Relaxed crystal structures

Y3Rh9Sn3Si2 (P-62m), relaxed in r2SCAN:
{"group": "P-62m", "cell": {"a": 9.754, "c": 3.484}, "sites": [["Y", "3f", 0.3988, 0, 0], ["Rh", "3g", 0.1636, 0, 0.5], ["Rh", "6k", 0.1847, 0.7018, 0.5], ["Sn", "3f", 0.7596, 0, 0], ["Si", "2c", "1/3", "2/3", 0]]}

TaOsSi (P-62m), relaxed in r2SCAN:
{"group": "P-62m", "cell": {"a": 6.34, "c": 3.814}, "sites": [["Os", "3f", 0.2494, 0, 0], ["Ta", "3g", 0.5767, 0, 0.5], ["Si", "2c", "1/3", "2/3", 0], ["Si", "1b", 0, 0, 0.5]]}

Os3Be5Si (P-62m), relaxed in r2SCAN:
{"group": "P-62m", "cell": {"a": 5.667, "c": 3.301}, "sites": [["Be", "3f", 0.2609, 0, 0], ["Os", "3g", 0.5751, 0, 0.5], ["Be", "2c", "1/3", "2/3", 0], ["Si", "1b", 0, 0, 0.5]]}

Ta3Os3BeSi2 (P-62m), relaxed in r2SCAN:
{"group": "P-62m", "cell": {"a": 6.365, "c": 3.641}, "sites": [["Os", "3f", 0.2418, 0, 0], ["Ta", "3g", 0.5926, 0, 0.5], ["Si", "2c", "1/3", "2/3", 0], ["Be", "1b", 0, 0, 0.5]]}

Ta3Os3Be2Si (P-62m), relaxed in r2SCAN:
{"group": "P-62m", "cell": {"a": 6.507, "c": 3.386}, "sites": [["Os", "3f", 0.2567, 0, 0], ["Ta", "3g", 0.5797, 0, 0.5], ["Be", "2c", "1/3", "2/3", 0], ["Si", "1b", 0, 0, 0.5]]}

TaOsBe (P-62m), relaxed in r2SCAN:
{"group": "P-62m", "cell": {"a": 6.931, "c": 3.053}, "sites": [["Be", "3f", 0.2779, 0, 0], ["Ta", "3g", 0.6219, 0, 0.5], ["Os", "2c", "1/3", "2/3", 0], ["Os", "1b", 0, 0, 0.5]]}

TaOsBe (P-62m), relaxed in r2SCAN:
{"group": "P-62m", "cell": {"a": 6.568, "c": 3.139}, "sites": [["Os", "3f", 0.2551, 0, 0], ["Ta", "3g", 0.5919, 0, 0.5], ["Be", "2c", "1/3", "2/3", 0], ["Be", "1b", 0, 0, 0.5]]}

Ta3Os3Be2Si (P-62m), relaxed in r2SCAN:
{"group": "P-62m", "cell": {"a": 6.687, "c": 6.256}, "sites": [["Os", "3f", 0.2571, 0, 0], ["Os", "3g", 0.2521, 0, 0.5], ["Ta", "6i", 0.6005, 0, 0.2579], ["Si", "2c", "1/3", "2/3", 0], ["Be", "2d", "1/3", "2/3", 0.5], ["Be", "2e", 0, 0, 0.2468]]}

Ta3Os3BeSi2 (P-62m), relaxed in r2SCAN:
{"group": "P-62m", "cell": {"a": 6.838, "c": 3.105}, "sites": [["Os", "3f", 0.268, 0, 0], ["Ta", "3g", 0.6116, 0, 0.5], ["Si", "2c", "1/3", "2/3", 0], ["Be", "1b", 0, 0, 0.5]]}
